Relaxed point defects in Mo3OS5 (Cm)

Each is one defect in a periodic cell, named by the atoms that it adds and removes. Nearby atoms may have rearranged, and its site needn't be the most stable one. Unless it was free, the lattice is the bulk crystal's, which may come from another functional.

Mo in place of one S atom (Mo25O8S39, charge -2), relaxed in r2SCAN+rVV10:
72
Lattice="-9.0086 0 -6.2473 1.7496 -9.309 -6.1752 -1.7496 -9.309 6.1752" pbc="T T T"
O -7.269 -9.304 -11.287
S -6.292 -13.937 -7.891
S -3.501 -9.122 -7.879
S -6.253 -4.701 -7.909
S -6.274 -10.8 -7.795
S -6.228 -7.611 -7.773
Mo -7.179 -12.42 -6.261
Mo -7.192 -15.422 -6.239
Mo -4.582 -13.937 -6.218
Mo -4.471 -10.773 -6.213
Mo -7.25 -9.266 -6.243
Mo -1.825 -9.328 -6.169
Mo -7.217 -6.105 -6.213
Mo -4.595 -4.736 -6.25
Mo -7.178 -3.149 -6.227
Mo -4.532 -7.869 -6.057
O -9.024 -9.3 -5.165
O -6.33 -13.917 -5.128
O -6.33 -4.637 -5.124
O -3.563 -9.354 -5.043
S -9.034 -15.482 -4.675
S -9.026 -12.387 -4.699
S -9.001 -3.099 -4.65
S -3.633 -3.143 -4.681
S -6.298 -16.983 -4.585
S -3.683 -15.505 -4.594
S -3.637 -12.39 -4.629
S -0.923 -10.897 -4.572
S -6.331 -10.833 -4.649
S -6.409 -7.719 -4.583
S -0.937 -7.724 -4.61
S -9.06 -6.209 -4.645
S -3.637 -6.219 -4.621
S -6.299 -1.557 -4.633
Mo -5.805 -16.202 -2.163
S -2.724 -14.012 -1.719
S -5.372 -9.314 -1.704
S 0.049 -9.271 -1.675
S -2.677 -4.654 -1.658
S -2.696 -17.069 -1.57
S 0.009 -15.51 -1.551
S -5.386 -12.489 -1.619
S 0.008 -12.404 -1.571
S -8.077 -10.839 -1.585
S -2.681 -10.847 -1.597
S -8.068 -7.751 -1.557
S -2.695 -7.744 -1.562
S -5.375 -6.189 -1.571
S -5.359 -3.061 -1.585
S -2.651 -1.555 -1.56
S -0.005 -6.18 -1.537
S 0.018 -3.106 -1.534
Mo -3.599 -15.51 -0.061
Mo -3.562 -12.479 -0.084
Mo -6.25 -10.832 -0.066
Mo -0.858 -17.104 0.003
Mo -0.979 -13.957 -0.036
Mo -0.865 -10.791 -0.043
Mo -9.024 -9.297 -0.004
Mo -3.651 -9.313 -0.039
Mo -6.237 -7.8 -0.041
Mo -0.878 -7.797 -0.015
Mo -3.572 -6.15 -0.008
Mo -0.961 -4.647 0.014
Mo -3.55 -3.143 -0.02
Mo -0.856 -1.503 0.014
O -2.726 -13.96 1.029
O -5.385 -9.326 1.056
O -2.711 -4.655 1.1
S -2.704 -10.881 1.525
S -2.713 -7.771 1.562
S -1.714 -9.304 4.547

Mo in place of one S atom (Mo25O8S39, charge +1, atomic moments summing to 0.9 μB), loosely relaxed in r2SCAN+rVV10:
72
Lattice="-9.0086 0 -6.2473 1.7496 -9.309 -6.1752 -1.7496 -9.309 6.1752" pbc="T T T"
O -7.276 -9.3 -11.321
S -6.154 -4.774 -7.964
S -6.296 -13.955 -7.898
S -3.561 -9.129 -7.88
S -6.302 -10.841 -7.792
S -6.283 -7.703 -7.768
Mo -7.191 -12.451 -6.263
Mo -7.143 -3.163 -6.263
Mo -7.199 -15.432 -6.242
Mo -4.584 -13.936 -6.222
Mo -4.499 -10.772 -6.231
Mo -7.251 -9.314 -6.223
Mo -1.85 -9.293 -6.193
Mo -1.905 -6.207 -6.234
Mo -7.189 -6.134 -6.224
Mo -4.559 -4.709 -6.2
Mo -4.532 -7.816 -6.054
O -9.004 -9.317 -5.154
O -6.332 -13.935 -5.13
O -3.591 -9.332 -5.079
O -6.32 -4.652 -5.138
S -9.05 -15.504 -4.684
S -9.032 -12.419 -4.692
S -6.32 -10.872 -4.653
S -9.031 -6.193 -4.658
S -8.973 -3.089 -4.686
S -6.319 -16.97 -4.592
S -3.664 -15.483 -4.599
S -3.642 -12.37 -4.645
S -0.919 -10.87 -4.615
S -6.406 -7.739 -4.578
S -0.955 -7.737 -4.624
S -3.642 -6.213 -4.571
S -3.625 -3.115 -4.628
S -6.319 -1.573 -4.647
Mo -5.89 -15.946 -2.095
S -2.757 -14.007 -1.703
S -5.36 -9.3 -1.679
S 0.038 -9.299 -1.658
S -2.669 -4.654 -1.671
S -2.694 -17.065 -1.588
S 0.001 -15.502 -1.564
S -5.365 -12.454 -1.576
S -0.013 -12.421 -1.566
S -2.684 -10.853 -1.569
S -8.048 -10.83 -1.594
S -8.056 -7.751 -1.557
S -5.365 -6.196 -1.56
S -5.366 -3.069 -1.589
S 0.043 -3.113 -1.559
S -2.66 -1.543 -1.571
S -2.681 -7.75 -1.547
S 0.01 -6.192 -1.539
Mo -0.871 -17.104 -0.024
Mo -0.995 -13.977 -0.03
Mo -3.564 -12.479 -0.043
Mo -6.243 -10.814 -0.039
Mo -0.865 -10.808 -0.024
Mo -9.025 -9.297 -0.022
Mo -3.642 -9.309 -0.014
Mo -6.238 -7.794 -0.017
Mo -0.857 -7.803 -0.005
Mo -3.552 -6.14 -0.005
Mo -0.945 -4.643 -0.005
Mo -3.55 -3.137 -0.036
Mo -0.845 -1.5 -0.022
O -2.743 -14.004 1.038
O -5.382 -9.311 1.075
O -2.689 -4.632 1.081
S -2.694 -10.878 1.553
S -2.691 -7.755 1.573
S -1.702 -9.299 4.52

Mo in place of one S atom (Mo25O8S39, charge -1, atomic moments summing to 0.9 μB), loosely relaxed in r2SCAN+rVV10:
72
Lattice="-9.0086 0 -6.2473 1.7496 -9.309 -6.1752 -1.7496 -9.309 6.1752" pbc="T T T"
O -7.27 -9.298 -11.295
S -6.294 -13.944 -7.894
S -3.514 -9.141 -7.875
S -6.252 -4.695 -7.905
S -6.282 -10.813 -7.803
S -6.215 -7.608 -7.773
Mo -7.188 -12.43 -6.268
Mo -7.196 -15.426 -6.24
Mo -4.588 -13.937 -6.215
Mo -4.496 -10.773 -6.21
Mo -7.24 -9.284 -6.247
Mo -1.838 -9.312 -6.164
Mo -7.21 -6.104 -6.214
Mo -4.584 -4.729 -6.245
Mo -7.169 -3.148 -6.229
Mo -4.504 -7.83 -6.079
O -9.011 -9.304 -5.171
O -6.337 -13.922 -5.13
O -3.584 -9.346 -5.055
O -6.322 -4.64 -5.123
S -9.04 -15.486 -4.677
S -9.031 -12.394 -4.702
S -6.338 -10.844 -4.656
S -3.635 -3.138 -4.674
S -6.307 -16.984 -4.596
S -3.684 -15.499 -4.592
S -3.648 -12.384 -4.628
S -0.926 -10.89 -4.576
S -6.391 -7.727 -4.598
S -0.94 -7.729 -4.608
S -9.051 -6.211 -4.643
S -3.632 -6.211 -4.609
S -8.995 -3.098 -4.65
S -6.298 -1.557 -4.634
Mo -5.761 -16.169 -2.188
S -2.736 -14.016 -1.714
S -5.369 -9.309 -1.699
S 0.051 -9.276 -1.675
S -2.678 -4.652 -1.652
S -2.702 -17.076 -1.573
S 0.004 -15.506 -1.556
S -5.383 -12.483 -1.615
S -0.002 -12.409 -1.575
S -8.072 -10.837 -1.588
S -2.684 -10.848 -1.595
S -8.067 -7.754 -1.559
S -2.691 -7.742 -1.556
S -5.371 -6.19 -1.563
S -5.366 -3.063 -1.576
S -0.003 -6.179 -1.533
S 0.021 -3.107 -1.529
S -2.656 -1.553 -1.546
Mo -3.613 -15.522 -0.057
Mo -3.567 -12.479 -0.079
Mo -6.248 -10.827 -0.063
Mo -0.863 -17.103 -0.006
Mo -0.984 -13.963 -0.035
Mo -0.864 -10.795 -0.044
Mo -9.024 -9.299 -0.009
Mo -3.649 -9.313 -0.035
Mo -6.24 -7.8 -0.034
Mo -0.869 -7.799 -0.012
Mo -3.567 -6.147 0
Mo -0.96 -4.648 0.018
Mo -3.555 -3.143 -0.014
Mo -0.854 -1.502 0.016
O -2.732 -13.972 1.028
O -5.385 -9.323 1.058
O -2.708 -4.65 1.105
S -2.702 -10.882 1.527
S -2.706 -7.771 1.564
S -1.714 -9.307 4.544

One Mo vacancy (Mo47O16S80, charge -4), loosely relaxed in r2SCAN+rVV10:
143
Lattice="10.7581 -9.309 0.0721 -10.7581 -9.309 -0.0721 -7.259 0 -12.4226" pbc="T T T"
Mo -13.416 -10.846 -12.455
Mo -8.159 -17.115 -12.414
Mo -10.822 -15.484 -12.436
Mo -5.46 -15.493 -12.385
Mo -8.215 -13.984 -12.412
Mo -2.782 -13.947 -12.363
Mo -5.411 -12.492 -12.402
Mo -8.095 -10.846 -12.418
Mo -2.741 -10.797 -12.385
Mo -10.895 -9.402 -12.431
Mo -16.307 -9.267 -12.426
Mo -5.525 -9.317 -12.395
Mo -0.144 -9.3 -12.353
Mo -8.14 -7.816 -12.411
Mo -2.751 -7.813 -12.384
Mo -5.442 -6.155 -12.399
Mo -10.813 -6.101 -12.406
Mo -2.827 -4.685 -12.371
Mo -8.188 -4.624 -12.403
Mo -10.795 -3.112 -12.429
Mo -5.413 -3.13 -12.39
Mo -8.134 -1.489 -12.415
O -12.538 -9.474 -11.408
O -9.954 -13.999 -11.315
O -4.551 -13.987 -11.289
O -7.265 -9.324 -11.306
O -1.888 -9.3 -11.263
O -4.573 -4.658 -11.286
O -9.919 -4.596 -11.312
O 3.446 -9.299 -11.219
S -12.616 -12.468 -10.859
S -15.283 -10.827 -10.884
S -9.995 -7.773 -10.851
S -12.592 -6.152 -10.88
S -4.639 -17.064 -10.808
S -7.297 -15.523 -10.82
S -7.241 -12.442 -10.826
S -1.871 -12.368 -10.787
S -9.911 -10.931 -10.842
S -4.572 -10.874 -10.81
S 0.808 -10.838 -10.757
S -4.586 -7.759 -10.809
S 0.782 -7.753 -10.757
S -7.276 -6.211 -10.823
S -1.893 -6.233 -10.785
S -7.238 -3.071 -10.817
S -6.295 -13.97 -7.876
S -14.367 -9.31 -7.937
S -8.981 -9.314 -7.891
S -6.296 -4.662 -7.868
S -6.308 -17.073 -7.774
S -3.617 -15.513 -7.76
S -0.917 -13.965 -7.844
S -8.997 -12.423 -7.781
S -11.687 -10.86 -7.806
S -6.307 -10.858 -7.76
S -3.607 -9.31 -7.846
S 1.773 -9.309 -7.815
S -11.685 -7.762 -7.809
S -6.307 -7.767 -7.752
S -8.995 -6.207 -7.78
S -0.917 -4.662 -7.833
S -6.307 -1.551 -7.766
S -3.616 -12.418 -7.744
S 1.761 -12.421 -7.708
S -0.928 -10.857 -7.721
S -0.931 -7.766 -7.717
S -3.621 -6.206 -7.736
S 1.757 -6.206 -7.704
S -3.618 -3.114 -7.745
Mo -12.648 -9.31 -6.261
Mo -4.496 -17.118 -6.218
Mo -7.184 -15.472 -6.227
Mo -1.803 -15.469 -6.199
Mo -4.576 -13.969 -6.203
Mo 0.8 -13.97 -6.162
Mo -7.183 -12.464 -6.229
Mo -1.802 -12.466 -6.189
Mo -9.872 -10.817 -6.247
Mo -4.496 -10.815 -6.202
Mo 0.887 -10.816 -6.17
Mo -7.266 -9.316 -6.208
Mo -1.889 -9.313 -6.171
Mo -9.874 -7.811 -6.246
Mo -4.495 -7.807 -6.196
Mo 0.884 -7.81 -6.166
Mo -7.185 -6.164 -6.218
Mo -1.808 -6.161 -6.183
Mo -4.578 -4.659 -6.191
Mo 0.801 -4.658 -6.157
Mo -7.183 -3.156 -6.226
Mo -1.805 -3.156 -6.192
Mo -4.492 -1.505 -6.213
Mo 3.493 -9.31 -6.146
O -6.322 -13.968 -5.115
O -0.946 -13.97 -5.074
O -9.016 -9.314 -5.131
O -3.635 -9.313 -5.089
O 1.748 -9.313 -5.056
O -6.326 -4.657 -5.11
O -0.946 -4.656 -5.071
O 7.124 -9.309 -5.029
S -0.946 -17.064 -4.6
S -3.633 -15.525 -4.622
S -9.01 -12.407 -4.647
S -3.635 -12.414 -4.611
S 1.747 -12.414 -4.576
S -6.322 -10.873 -4.622
S -0.941 -10.872 -4.591
S 4.437 -10.868 -4.561
S -6.327 -7.758 -4.613
S -0.947 -7.756 -4.585
S 4.438 -7.755 -4.561
S -9.017 -6.222 -4.642
S -3.639 -6.21 -4.596
S 1.746 -6.213 -4.573
S -3.633 -3.099 -4.611
S -0.945 -1.556 -4.6
S -2.663 -13.996 -1.667
S -5.276 -9.428 -1.725
S -10.744 -9.296 -1.697
S 2.749 -14.016 -1.607
S -5.359 -12.461 -1.577
S -2.641 -10.899 -1.557
S 0.011 -9.312 -1.637
S 5.4 -9.306 -1.606
S -2.649 -4.622 -1.643
S 2.706 -4.644 -1.616
S 0.001 -15.524 -1.527
S 0.036 -12.447 -1.531
S 5.406 -12.398 -1.488
S 2.699 -10.871 -1.512
S -8.018 -10.8 -1.542
S 8.083 -10.836 -1.48
S -8.068 -7.774 -1.508
S -2.733 -7.766 -1.51
S 2.687 -7.764 -1.51
S 8.066 -7.766 -1.483
S -5.329 -6.182 -1.504
S -0.007 -6.202 -1.517
S 5.383 -6.217 -1.498
S 0.035 -3.082 -1.522
Mo -3.537 -12.506 -0.03

One Mo vacancy (Mo47O16S80, charge -5, atomic moments summing to 1 μB), loosely relaxed in r2SCAN+rVV10:
143
Lattice="10.7581 -9.309 0.0721 -10.7581 -9.309 -0.0721 -7.259 0 -12.4226" pbc="T T T"
Mo -13.418 -10.846 -12.452
Mo -8.162 -17.114 -12.414
Mo -10.824 -15.484 -12.436
Mo -5.464 -15.493 -12.385
Mo -8.218 -13.983 -12.411
Mo -2.783 -13.946 -12.362
Mo -5.413 -12.492 -12.402
Mo -8.097 -10.846 -12.418
Mo -2.743 -10.795 -12.385
Mo -10.895 -9.402 -12.428
Mo -16.31 -9.268 -12.425
Mo -5.527 -9.317 -12.396
Mo -0.146 -9.299 -12.353
Mo -8.142 -7.814 -12.412
Mo -2.753 -7.811 -12.385
Mo -5.444 -6.155 -12.4
Mo -10.814 -6.099 -12.407
Mo -2.829 -4.684 -12.371
Mo -8.189 -4.622 -12.404
Mo -10.795 -3.109 -12.43
Mo -5.415 -3.129 -12.391
Mo -8.137 -1.488 -12.416
O -12.537 -9.477 -11.401
O -9.956 -14 -11.314
O -4.553 -13.987 -11.288
O -7.267 -9.323 -11.307
O -1.89 -9.298 -11.262
O -4.575 -4.657 -11.286
O -9.92 -4.593 -11.313
O 3.442 -9.298 -11.218
S -12.617 -12.469 -10.859
S -15.286 -10.827 -10.883
S -9.996 -7.771 -10.851
S -12.593 -6.15 -10.885
S -4.647 -17.064 -10.81
S -7.3 -15.523 -10.82
S -7.242 -12.442 -10.826
S -1.872 -12.366 -10.788
S -9.911 -10.932 -10.841
S -4.574 -10.874 -10.811
S 0.806 -10.836 -10.757
S -4.588 -7.758 -10.81
S 0.779 -7.752 -10.756
S -7.278 -6.21 -10.824
S -1.895 -6.233 -10.785
S -7.241 -3.069 -10.817
S -6.297 -13.97 -7.873
S -14.369 -9.309 -7.934
S -8.984 -9.314 -7.889
S -6.298 -4.661 -7.866
S -6.31 -17.072 -7.768
S -3.618 -15.513 -7.756
S -0.918 -13.964 -7.84
S -8.998 -12.423 -7.777
S -11.689 -10.859 -7.803
S -6.309 -10.857 -7.757
S -3.609 -9.31 -7.844
S 1.771 -9.309 -7.812
S -11.686 -7.761 -7.805
S -8.997 -6.206 -7.777
S -0.919 -4.661 -7.83
S -6.309 -1.549 -7.761
S -3.617 -12.417 -7.741
S 1.76 -12.42 -7.705
S -0.93 -10.856 -7.717
S -6.309 -7.766 -7.75
S -0.932 -7.765 -7.714
S -3.623 -6.205 -7.733
S 1.756 -6.205 -7.699
S -3.619 -3.113 -7.742
Mo -12.647 -9.309 -6.26
Mo -4.498 -17.114 -6.218
Mo -7.186 -15.474 -6.225
Mo -1.806 -15.471 -6.198
Mo -4.576 -13.968 -6.202
Mo 0.8 -13.969 -6.161
Mo -7.185 -12.46 -6.229
Mo -1.805 -12.462 -6.188
Mo -9.876 -10.819 -6.247
Mo -4.499 -10.818 -6.202
Mo 0.884 -10.819 -6.168
Mo -7.266 -9.314 -6.209
Mo -1.889 -9.312 -6.171
Mo -9.876 -7.807 -6.246
Mo -4.499 -7.804 -6.197
Mo 0.881 -7.806 -6.165
Mo -7.188 -6.166 -6.217
Mo -1.811 -6.163 -6.182
Mo -4.578 -4.657 -6.191
Mo 0.801 -4.657 -6.156
Mo -7.186 -3.153 -6.226
Mo -1.807 -3.152 -6.192
Mo -4.495 -1.508 -6.212
Mo 3.493 -9.309 -6.143
O -6.323 -13.966 -5.121
O -0.947 -13.969 -5.079
O -9.018 -9.313 -5.138
O -3.637 -9.312 -5.096
O 1.745 -9.312 -5.061
O -6.327 -4.656 -5.116
O -0.948 -4.655 -5.078
O 7.123 -9.308 -5.034
S -0.946 -17.064 -4.601
S -3.632 -15.524 -4.622
S -9.01 -12.407 -4.649
S -3.635 -12.414 -4.613
S 1.747 -12.415 -4.576
S -6.323 -10.872 -4.626
S -0.942 -10.872 -4.592
S 4.437 -10.867 -4.562
S -6.327 -7.759 -4.616
S -0.947 -7.756 -4.587
S 4.439 -7.756 -4.561
S -9.017 -6.22 -4.644
S -3.639 -6.21 -4.6
S 1.747 -6.212 -4.573
S -3.633 -3.1 -4.613
S -0.945 -1.556 -4.601
S -2.665 -13.995 -1.667
S -5.278 -9.425 -1.716
S -10.746 -9.295 -1.697
S 2.747 -14.017 -1.607
S -5.36 -12.46 -1.575
S -2.644 -10.899 -1.556
S 0.009 -9.312 -1.638
S 5.398 -9.304 -1.607
S -2.651 -4.62 -1.644
S 2.705 -4.643 -1.616
S -0.002 -15.524 -1.527
S 0.034 -12.448 -1.531
S 5.405 -12.396 -1.488
S 2.697 -10.871 -1.512
S -8.02 -10.799 -1.542
S 8.081 -10.834 -1.482
S -8.074 -7.773 -1.505
S -2.735 -7.765 -1.51
S 2.686 -7.763 -1.511
S 8.063 -7.765 -1.484
S -5.327 -6.174 -1.506
S -0.009 -6.2 -1.518
S 5.381 -6.216 -1.498
S 0.034 -3.08 -1.523
Mo -3.538 -12.505 -0.029

One Mo vacancy (Mo47O16S80, charge -3, atomic moments summing to 0.9 μB), relaxed in r2SCAN+rVV10:
143
Lattice="10.7581 -9.309 0.0721 -10.7581 -9.309 -0.0721 -7.259 0 -12.4226" pbc="T T T"
Mo -13.412 -10.853 -12.46
Mo -8.154 -17.115 -12.42
Mo -10.821 -15.488 -12.444
Mo -5.441 -15.476 -12.385
Mo -8.212 -13.985 -12.417
Mo -2.814 -13.957 -12.364
Mo -5.419 -12.48 -12.407
Mo -8.097 -10.841 -12.422
Mo -2.746 -10.802 -12.39
Mo -10.904 -9.414 -12.433
Mo -5.53 -9.313 -12.398
Mo -0.146 -9.304 -12.358
Mo -16.309 -9.244 -12.423
Mo -8.147 -7.812 -12.413
Mo -2.755 -7.818 -12.39
Mo -5.448 -6.155 -12.402
Mo -10.843 -6.088 -12.403
Mo -2.835 -4.692 -12.376
Mo -8.192 -4.63 -12.404
Mo -10.802 -3.118 -12.434
Mo -5.418 -3.13 -12.392
Mo -8.135 -1.494 -12.417
O -12.529 -9.501 -11.386
O -9.951 -14.004 -11.323
O -4.566 -13.968 -11.283
O -7.269 -9.319 -11.308
O -1.891 -9.305 -11.269
O -4.579 -4.659 -11.289
O -9.926 -4.599 -11.315
O 3.445 -9.299 -11.224
S -12.615 -12.477 -10.869
S -9.914 -10.937 -10.851
S -15.279 -10.824 -10.889
S -10.011 -7.777 -10.857
S -12.6 -6.162 -10.871
S -4.637 -17.069 -10.798
S -7.288 -15.522 -10.826
S -7.245 -12.438 -10.832
S -1.882 -12.378 -10.792
S -4.577 -10.868 -10.815
S 0.803 -10.843 -10.762
S -4.589 -7.757 -10.814
S 0.784 -7.754 -10.764
S -7.281 -6.214 -10.823
S -1.894 -6.239 -10.793
S -7.241 -3.074 -10.818
S -6.297 -13.973 -7.878
S -14.368 -9.311 -7.937
S -8.985 -9.315 -7.896
S -3.608 -9.313 -7.85
S -6.298 -4.663 -7.872
S -6.31 -17.076 -7.771
S -3.619 -15.516 -7.758
S -0.918 -13.967 -7.843
S -9 -12.426 -7.784
S -11.69 -10.862 -7.807
S -6.309 -10.861 -7.764
S 1.771 -9.312 -7.817
S -11.688 -7.765 -7.809
S -6.309 -7.769 -7.757
S -8.998 -6.209 -7.783
S -0.918 -4.664 -7.836
S -6.309 -1.552 -7.768
S -3.618 -12.421 -7.747
S 1.759 -12.423 -7.71
S -0.93 -10.86 -7.724
S -0.932 -7.768 -7.721
S -3.622 -6.208 -7.74
S 1.757 -6.208 -7.706
S -3.62 -3.115 -7.748
Mo -9.875 -10.818 -6.252
Mo -12.649 -9.313 -6.261
Mo -4.497 -17.121 -6.218
Mo -7.185 -15.474 -6.229
Mo -1.805 -15.471 -6.199
Mo -4.579 -13.971 -6.205
Mo 0.798 -13.972 -6.164
Mo -7.185 -12.467 -6.232
Mo -1.804 -12.468 -6.191
Mo -4.497 -10.818 -6.207
Mo 0.885 -10.818 -6.173
Mo -7.269 -9.317 -6.215
Mo -1.891 -9.316 -6.176
Mo -9.876 -7.813 -6.249
Mo -4.497 -7.811 -6.201
Mo 0.882 -7.812 -6.169
Mo -7.187 -6.166 -6.223
Mo -1.809 -6.163 -6.188
Mo -4.581 -4.661 -6.196
Mo 0.799 -4.66 -6.161
Mo -7.185 -3.158 -6.229
Mo -1.807 -3.157 -6.195
Mo -4.494 -1.507 -6.215
Mo 3.49 -9.313 -6.147
O -6.325 -13.969 -5.118
O -0.947 -13.971 -5.078
O -9.018 -9.317 -5.137
O -3.637 -9.316 -5.094
O 1.745 -9.315 -5.059
O -6.327 -4.66 -5.115
O -0.948 -4.658 -5.076
O 7.122 -9.313 -5.031
S -9.013 -12.409 -4.652
S -0.947 -17.066 -4.602
S -3.635 -15.527 -4.623
S -3.637 -12.415 -4.615
S 1.745 -12.416 -4.579
S -6.326 -10.875 -4.629
S -0.944 -10.873 -4.594
S 4.435 -10.871 -4.564
S -6.328 -7.761 -4.622
S -0.95 -7.758 -4.59
S 4.435 -7.758 -4.563
S -9.017 -6.223 -4.647
S -3.641 -6.213 -4.603
S 1.744 -6.215 -4.576
S -3.635 -3.102 -4.615
S -0.947 -1.559 -4.602
S -2.658 -14.003 -1.675
S -5.263 -9.459 -1.738
S -10.745 -9.298 -1.7
S 2.736 -14 -1.614
S -5.36 -12.473 -1.581
S -2.64 -10.905 -1.56
S 0.005 -9.307 -1.64
S 5.398 -9.312 -1.612
S -2.655 -4.624 -1.645
S 2.7 -4.644 -1.62
S 0.015 -15.524 -1.529
S 0.03 -12.443 -1.538
S 5.394 -12.411 -1.49
S 2.696 -10.863 -1.519
S -8.022 -10.798 -1.543
S 8.079 -10.841 -1.483
S -8.045 -7.784 -1.505
S -2.744 -7.764 -1.507
S 2.683 -7.762 -1.516
S 8.068 -7.771 -1.489
S -5.336 -6.204 -1.507
S -0.014 -6.202 -1.521
S 5.38 -6.223 -1.504
S 0.032 -3.085 -1.523
Mo -3.535 -12.514 -0.037
